Relaxed crystal structures

SrAg2Tl (Pmma), relaxed in r2SCAN:
{"group": "Pmma", "cell": {"a": 5.776, "b": 4.511, "c": 7.839}, "sites": [["Sr", "2e", 0.25, 0, 0.3065], ["Ag", "2b", 0, 0.5, 0], ["Ag", "2e", 0.25, 0, 0.8845], ["Tl", "2f", 0.25, 0.5, 0.642]]}

BaAg2Tl (Pmma), relaxed in r2SCAN:
{"group": "Pmma", "cell": {"a": 6.015, "b": 4.549, "c": 8.126}, "sites": [["Ba", "2e", 0.25, 0, 0.3166], ["Ag", "2b", 0, 0.5, 0], ["Ag", "2e", 0.25, 0, 0.8961], ["Tl", "2f", 0.25, 0.5, 0.6677]]}

SrAg2Tl (Fm-3m), relaxed in r2SCAN:
{"group": "Fm-3m", "cell": {"a": 7.332}, "sites": [["Sr", "4a", 0, 0, 0], ["Tl", "4b", 0.5, 0.5, 0.5], ["Ag", "8c", 0.25, 0.25, 0.25]]}

CaAg2Tl (Fm-3m), relaxed in r2SCAN:
{"group": "Fm-3m", "cell": {"a": 7.079}, "sites": [["Ca", "4a", 0, 0, 0], ["Tl", "4b", 0.5, 0.5, 0.5], ["Ag", "8c", 0.25, 0.25, 0.25]]}

BaAg2Tl (P63/mmc), relaxed in r2SCAN:
{"group": "P6_3/mmc", "cell": {"a": 4.925, "c": 11.161}, "sites": [["Ba", "2c", "1/3", "2/3", 0.25], ["Tl", "2a", 0, 0, 0], ["Ag", "4f", "1/3", "2/3", 0.5513]]}

RaAg2Tl (Pmma), relaxed in r2SCAN:
{"group": "Pmma", "cell": {"a": 6.126, "b": 4.582, "c": 8.308}, "sites": [["Ra", "2e", 0.25, 0, 0.3195], ["Ag", "2b", 0, 0.5, 0], ["Ag", "2e", 0.25, 0, 0.9023], ["Tl", "2f", 0.25, 0.5, 0.6799]]}

BaCu2Ga (P63/mmc), relaxed in r2SCAN:
{"group": "P6_3/mmc", "cell": {"a": 4.27, "c": 11.378}, "sites": [["Ba", "2c", "1/3", "2/3", 0.25], ["Ga", "2a", 0, 0, 0], ["Cu", "4f", "1/3", "2/3", 0.5282]]}

SrAg2Tl (Imma), relaxed in r2SCAN:
{"group": "Imma", "cell": {"a": 4.665, "b": 5.556, "c": 16.1}, "sites": [["Sr", "4e", 0, 0.25, 0.1505], ["Ag", "4b", 0, 0, 0.5], ["Ag", "4e", 0, 0.25, 0.9516], ["Tl", "4e", 0, 0.25, 0.6793]]}

SrAg2Tl (Cmcm), relaxed in r2SCAN:
{"group": "Cmcm", "cell": {"a": 4.948, "b": 11.294, "c": 7.307}, "sites": [["Sr", "4c", 0, 0.416, 0.25], ["Tl", "4c", 0, 0.714, 0.25], ["Ag", "8f", 0, 0.1187, 0.0604]]}

SrAg2In (Pmma), relaxed in r2SCAN:
{"group": "Pmma", "cell": {"a": 5.739, "b": 4.59, "c": 7.604}, "sites": [["Sr", "2e", 0.25, 0, 0.3103], ["Ag", "2b", 0, 0.5, 0], ["Ag", "2e", 0.25, 0, 0.8744], ["In", "2f", 0.25, 0.5, 0.6524]]}

CaAg2Tl (Pmma), relaxed in r2SCAN:
{"group": "Pmma", "cell": {"a": 5.597, "b": 4.539, "c": 7.422}, "sites": [["Ca", "2e", 0.25, 0, 0.3042], ["Ag", "2b", 0, 0.5, 0], ["Ag", "2e", 0.25, 0, 0.8774], ["Tl", "2f", 0.25, 0.5, 0.6267]]}

RaAg2Tl (Cmcm), relaxed in r2SCAN:
{"group": "Cmcm", "cell": {"a": 4.804, "b": 20.121, "c": 5.06}, "sites": [["Ra", "4c", 0, 0.1189, 0.25], ["Ag", "4c", 0, 0.3162, 0.25], ["Tl", "4c", 0, 0.4597, 0.25], ["Ag", "4c", 0, 0.7488, 0.25]]}

RaAg2Tl (C2/m), relaxed in r2SCAN:
{"group": "C2/m", "cell": {"a": 19.958, "b": 4.796, "c": 5.106, "beta": 88.78}, "sites": [["Ra", "4i", 0.1173, 0, 0.251], ["Ag", "4i", 0.3136, 0, 0.2937], ["Tl", "4i", 0.4589, 0, 0.2514], ["Ag", "4i", 0.7486, 0, 0.1958]]}

BaAg2Tl (Pmma), relaxed in PBEsol:
{"group": "Pmma", "cell": {"a": 5.889, "b": 4.515, "c": 7.968}, "sites": [["Ba", "2e", 0.25, 0, 0.3152], ["Ag", "2b", 0, 0.5, 0], ["Ag", "2e", 0.25, 0, 0.8962], ["Tl", "2f", 0.25, 0.5, 0.6631]]}

BaAg2Tl (C2/m), relaxed in PBEsol:
{"group": "C2/m", "cell": {"a": 19.317, "b": 4.548, "c": 5.102, "beta": 87.86}, "sites": [["Ba", "4i", 0.1165, 0, 0.2468], ["Ag", "4i", 0.3119, 0, 0.3207], ["Tl", "4i", 0.4579, 0, 0.2531], ["Ag", "4i", 0.7464, 0, 0.1722]]}
